Relaxed surfaces of PdO2 (P42/mnm)

Miller indices refer to the conventional cell with roughly a = 4.5 Å, c = 3.1 Å. A slab's termination, or an adsorbate's site, needn't be the most stable one. Unless it was free, the lattice is the bulk crystal's, which may come from another functional.

A (110) slab (16 O and 8 Pd atoms, net moment 1.3 μB), relaxed in r2SCAN with the first 10 atoms held:
24
Lattice="3.1402 0 0 0 6.3924 0 0 0 26.321" pbc="T T F"
Pd 0 0 11.562
O 1.57 1.226 11.562
Pd 1.57 3.196 11.562
O 1.57 5.166 11.562
O 0 3.196 12.789
O 0 0 13.532
Pd 1.57 0 14.759
O 1.57 1.97 14.759
Pd 0 3.196 14.759
O 1.57 4.422 14.759
O 0 0 7.134
O 1.57 1.986 8.108
O 1.57 4.407 8.108
Pd 1.57 0 8.346
Pd 0 3.196 8.376
O 0 0 9.579
O 0 3.196 10.324
O 0 0 15.997
O 0 3.196 16.742
Pd 0 0 17.945
Pd 1.57 3.196 17.975
O 1.57 1.211 18.213
O 1.57 5.182 18.213
O 0 3.196 19.187

A (210) slab (24 O and 12 Pd atoms, net moment 2.1 μB), relaxed in r2SCAN with the first 16 atoms held:
36
Lattice="3.1402 0 0 0 10.1072 0 0 0 26.949" pbc="T T F"
O 1.57 2.88 11.183
O 0 7.463 11.418
Pd 0 4.043 11.571
O 0 0.623 11.723
O 1.57 5.206 11.958
Pd 1.57 7.075 12.581
O 1.57 8.944 13.204
O 0 3.42 13.44
Pd 0 0 13.592
O 0 6.687 13.745
O 1.57 1.163 13.98
Pd 1.57 3.032 14.603
O 1.57 4.901 15.226
O 0 9.484 15.461
Pd 0 6.064 15.614
O 0 2.644 15.766
O 1.57 1.011 7.017
O 0 5.487 7.381
Pd 0 2.085 7.545
O 1.57 3.3 7.698
Pd 1.57 5.101 8.529
O 1.57 7.057 8.932
O 0 1.548 9.433
Pd 0 8.113 9.569
O 0 4.743 9.712
O 1.57 9.355 9.687
Pd 1.57 1.012 10.563
O 1.57 7.274 15.797
Pd 1.57 9.054 16.618
O 1.57 0.717 17.51
O 0 5.597 17.516
Pd 0 1.941 17.603
O 0 8.603 17.747
O 1.57 3.021 18.228
Pd 1.57 4.994 18.584
O 0 4.795 19.761
